Relaxed structures from a DFT study of the reaction N2* → 2 N* on Rh(111) precovered with 7.9 NH per nm²

They can include metastable forms and reference structures, such as a clean host or a free molecule. Learned potentials proposed many of the starting structures, and made any amorphous part.

A slab (H8N8Rh64), relaxed in rev-vdW-DF2 with the first 32 atoms held:
80
Lattice="10.7803 0 0 -5.3901 9.336 0 0 0 22.5" pbc="T T F"
Rh 0 1.556 6
Rh 2.695 1.556 6
Rh 5.39 1.556 6
Rh 8.085 1.556 6
Rh -1.347 3.89 6
Rh 1.347 3.89 6
Rh 4.043 3.89 6
Rh 6.738 3.89 6
Rh -2.695 6.224 6
Rh 0 6.224 6
Rh 2.695 6.224 6
Rh 5.39 6.224 6
Rh -4.043 8.558 6
Rh -1.348 8.558 6
Rh 1.348 8.558 6
Rh 4.043 8.558 6
Rh 1.347 0.778 8.2
Rh 4.043 0.778 8.2
Rh 6.738 0.778 8.2
Rh 9.433 0.778 8.2
Rh 0 3.112 8.2
Rh 2.695 3.112 8.2
Rh 5.39 3.112 8.2
Rh 8.085 3.112 8.2
Rh -1.347 5.446 8.2
Rh 1.347 5.446 8.2
Rh 4.043 5.446 8.2
Rh 6.738 5.446 8.2
Rh -2.695 7.78 8.2
Rh 0 7.78 8.2
Rh 2.695 7.78 8.2
Rh 5.39 7.78 8.2
Rh 8.076 4.673 10.339
Rh -1.349 2.339 10.354
Rh 1.347 2.336 10.361
Rh 4.044 2.337 10.366
Rh 6.748 2.336 10.359
Rh -0.002 4.677 10.38
Rh 2.704 4.662 10.371
Rh 5.397 4.679 10.399
Rh -4.037 7 10.404
Rh -1.35 7 10.4
Rh 1.356 7.005 10.387
Rh 4.037 7.009 10.389
Rh -5.386 9.331 10.376
Rh -2.691 9.33 10.361
Rh 0.004 9.328 10.391
Rh 2.695 9.324 10.363
Rh 8.134 1.548 12.54
Rh 5.403 1.58 12.516
Rh -0.001 1.655 12.505
Rh 2.659 1.593 12.557
Rh 1.323 3.83 12.606
Rh -1.357 3.874 12.597
Rh -2.699 6.17 12.572
Rh 4.052 3.825 12.743
Rh -0.032 6.245 12.683
Rh 2.661 6.176 12.715
Rh 5.396 6.274 12.706
Rh -4.015 8.6 12.681
Rh -1.386 8.598 12.672
Rh 1.363 8.598 12.731
Rh 4.041 8.61 12.723
Rh 6.767 3.871 12.762
N 2.69 0.147 13.884
N 8.089 0.14 13.91
N 5.426 2.956 13.903
N -2.6 4.701 13.89
N 1.257 5.316 13.859
N 4.056 5.428 13.876
N -0.047 7.831 13.89
N 5.434 7.856 13.907
H 2.684 0.164 14.911
H 8.101 0.211 14.935
H 5.401 2.911 14.928
H -2.531 4.731 14.913
H 1.284 5.315 14.886
H 4.054 5.442 14.904
H -0.061 7.805 14.918
H 5.435 7.842 14.935
